Relaxed crystal structures

ZnAu2O4 (I41/amd), relaxed in r2SCAN:
{"group": "I4_1/amd", "origin": 2, "cell": {"a": 5.85, "c": 11.589}, "sites": [["Zn", "4a", 0, 0.75, 0.125], ["Au", "8d", 0, 0, 0.5], ["O", "16h", 0, 0.4762, 0.221]]}

ZnAu2O4 (C2/m), relaxed in r2SCAN:
{"group": "C2/m", "cell": {"a": 11.089, "b": 5.291, "c": 6.107, "beta": 104.79}, "sites": [["Zn", "4i", 0.3064, 0, 0.1625], ["Au", "2a", 0, 0, 0], ["Au", "2c", 0, 0, 0.5], ["Au", "4i", 0.3694, 0, 0.6844], ["O", "8j", 0.1337, 0.2594, 0.565], ["O", "8j", 0.1417, 0.2488, 0.0714]]}

Ag2ZnO2 (I4/mmm), relaxed in HSEsol:
{"group": "I4/mmm", "cell": {"a": 8.542, "c": 5.543}, "sites": [["Zn", "4d", 0, 0.5, 0.25], ["Ag", "8h", 0.1759, 0.1759, 0], ["O", "8i", 0.3396, 0, 0]]}

Ag2ZnO2 (P41212), relaxed in r2SCAN:
{"group": "P4_12_12", "cell": {"a": 5.957, "c": 7.966}, "sites": [["Zn", "4a", 0.2873, 0.2873, 0], ["Ag", "8b", 0.4966, 0.2451, 0.3762], ["O", "8b", 0.2447, 0.118, 0.2066]]}

ZnAu2O2 (P41212), relaxed in r2SCAN:
{"group": "P4_12_12", "cell": {"a": 6.107, "c": 7.761}, "sites": [["Zn", "4a", 0.294, 0.294, 0], ["Au", "8b", 0.4997, 0.245, 0.3778], ["O", "8b", 0.2487, 0.1227, 0.2127]]}

ZnAu2O2 (I4/mmm), relaxed in r2SCAN:
{"group": "I4/mmm", "cell": {"a": 8.478, "c": 5.679}, "sites": [["Zn", "4d", 0, 0.5, 0.25], ["Au", "8h", 0.1791, 0.1791, 0], ["O", "8i", 0.3407, 0, 0]]}

ZnPdO2 (P42/mmc), relaxed in r2SCAN:
{"group": "P4_2/mmc", "cell": {"a": 3.155, "c": 9.827}, "sites": [["Pd", "2a", 0, 0, 0], ["Zn", "2f", 0.5, 0.5, 0.25], ["O", "4i", 0, 0.5, 0.1343]]}

ZnSb2O4 (P42/mbc), relaxed in r2SCAN:
{"group": "P4_2/mbc", "cell": {"a": 8.559, "c": 5.949}, "sites": [["Zn", "4d", 0, 0.5, 0.25], ["Sb", "8h", 0.1782, 0.1633, 0], ["O", "8g", 0.6807, 0.1807, 0.25], ["O", "8h", 0.0958, 0.6379, 0]]}

Cu2ZnO2 (P41212), relaxed in r2SCAN:
{"group": "P4_12_12", "cell": {"a": 5.646, "c": 7.543}, "sites": [["Zn", "4a", 0.3012, 0.3012, 0], ["Cu", "8b", 0.492, 0.2411, 0.3798], ["O", "8b", 0.2427, 0.1536, 0.2286]]}

Cu2ZnO2 (P41212), relaxed in HSEsol:
{"group": "P4_12_12", "cell": {"a": 5.628, "c": 7.473}, "sites": [["Zn", "4a", 0.3038, 0.3038, 0], ["Cu", "8b", 0.4914, 0.2414, 0.379], ["O", "8b", 0.2415, 0.1551, 0.2289]]}

Cs2ZnO2 (Ibam), relaxed in HSEsol:
{"group": "Ibam", "cell": {"a": 7.145, "b": 11.241, "c": 5.409}, "sites": [["Zn", "4a", 0, 0, 0.25], ["Cs", "8j", 0.1729, 0.3501, 0], ["O", "8j", 0.1499, 0.0892, 0]]}

MgSb2O4 (P42/mbc), relaxed in r2SCAN:
{"group": "P4_2/mbc", "cell": {"a": 8.506, "c": 5.957}, "sites": [["Mg", "4d", 0, 0.5, 0.25], ["Sb", "8h", 0.1751, 0.1651, 0], ["O", "8g", 0.6773, 0.1773, 0.25], ["O", "8h", 0.0999, 0.6341, 0]]}

Ag2ZnO2 (C2/c), relaxed in r2SCAN:
{"group": "C2/c", "cell": {"a": 8.426, "b": 9.732, "c": 5.594, "beta": 133.63}, "sites": [["Zn", "4e", 0, 0.9658, 0.25], ["Ag", "4b", 0, 0.5, 0], ["Ag", "4d", 0.25, 0.25, 0.5], ["O", "8f", 0.1813, 0.0813, 0.2085]]}

Ag2ZnO2 (P21/c), relaxed in r2SCAN:
{"group": "P2_1/c", "cell": {"a": 6.142, "b": 5.964, "c": 9.664, "beta": 122.52}, "sites": [["Zn", "4e", -0.0326, 0.0441, 0.1407], ["Ag", "2c", 0, 0, 0.5], ["Ag", "2d", 0.5, 0, 0.5], ["Ag", "4e", 0.5072, 0.2316, 0.7551], ["O", "4e", 0.1003, 0.8636, 0.3363], ["O", "4e", 0.7434, -0.0261, 0.9077]]}
